Relaxed point defects in InScP2O8 (C2/m)

Each is one defect in a periodic cell, named by the atoms that it adds and removes. Nearby atoms may have rearranged, and its site needn't be the most stable one. Unless it was free, the lattice is the bulk crystal's, which may come from another functional.

One O vacancy (In8O63P16Sc8), relaxed in HSE06:
95
Lattice="0 10.6129 0 8.0236 -15.9193 6.7361 8.1196 15.9193 -6.8214" pbc="T T T"
O 7.807 11.989 -5.088
P 6.905 13.267 -5.121
O 7.816 14.53 -5.065
O 7.816 17.309 -5.065
P 6.905 18.571 -5.121
O 7.807 19.85 -5.088
O 10.064 10.613 -3.924
O 6.029 13.263 -3.89
O 10.015 15.919 -3.898
O 6.029 18.576 -3.89
Sc 8.104 10.613 -3.433
Sc 8.069 15.919 -3.419
O 10.166 7.968 -2.97
O 6.143 10.613 -2.962
O 10.166 13.258 -2.97
O 6.105 15.919 -2.959
P 13.335 5.306 -1.785
O 4.341 6.58 -1.756
O 12.431 6.578 -1.826
O 8.389 6.692 -1.764
O 8.396 9.234 -1.771
O 4.354 9.345 -1.772
O 12.503 9.342 -1.788
P 13.43 10.613 -1.764
O 4.354 11.88 -1.772
O 12.503 11.884 -1.788
O 8.396 11.992 -1.771
O 8.389 14.534 -1.764
O 4.341 14.646 -1.756
O 12.431 14.647 -1.826
P 5.245 5.306 -1.721
P 9.298 7.961 -1.733
P 5.267 10.613 -1.734
P 9.298 13.265 -1.733
O 14.101 5.306 -0.478
O 14.293 10.613 -0.524
O 2.001 2.581 -0.406
O 10.087 2.651 -0.441
O 6.025 5.306 -0.422
O 2.001 8.032 -0.406
O 10.087 7.961 -0.441
O 6.035 10.613 -0.429
In 12.131 2.64 -0.087
In 16.132 5.306 -0.083
In 12.131 7.973 -0.087
In 4.047 2.661 -0.039
In 8.065 5.306 -0.039
In 4.047 7.952 -0.039
In 8.073 10.613 -0.047
In 0.264 0 0.052
O 10.112 0 0.322
O 6.087 2.644 0.321
O 14.159 2.657 0.313
O 10.102 5.306 0.324
O 6.087 7.969 0.321
O 14.159 7.956 0.313
O 2.034 5.306 0.359
P 6.84 -2.644 1.635
O 3.551 -1.267 1.59
P 2.599 0 1.567
P 10.89 0 1.621
O 3.551 1.267 1.59
P 6.84 2.644 1.635
O 11.793 4.033 1.649
P 10.887 5.306 1.619
O 11.793 6.579 1.649
O 7.74 -3.918 1.689
O 7.753 -1.378 1.685
O 11.797 -1.271 1.656
O 11.797 1.271 1.656
O 7.753 1.378 1.685
O 7.74 3.918 1.689
O 3.714 4.033 1.695
P 2.81 5.306 1.662
O 3.714 6.579 1.695
O 5.934 -2.621 2.842
O 5.934 2.621 2.842
O 10.021 -5.306 2.856
O 10.017 0 2.854
Sc 8.052 -5.306 3.339
Sc 12.092 -2.658 3.302
Sc 3.986 -2.643 3.344
Sc 8.063 0 3.341
Sc 3.986 2.643 3.344
Sc 12.092 2.658 3.302
O 10.135 -7.977 3.792
O 6.096 -5.306 3.763
O 10.135 -2.636 3.792
O 6.103 0 3.814
O 8.36 -9.227 5.005
P 9.26 -7.953 5.02
O 8.375 -6.671 4.982
O 8.375 -3.942 4.982
P 9.26 -2.66 5.02
O 8.36 -1.386 5.005
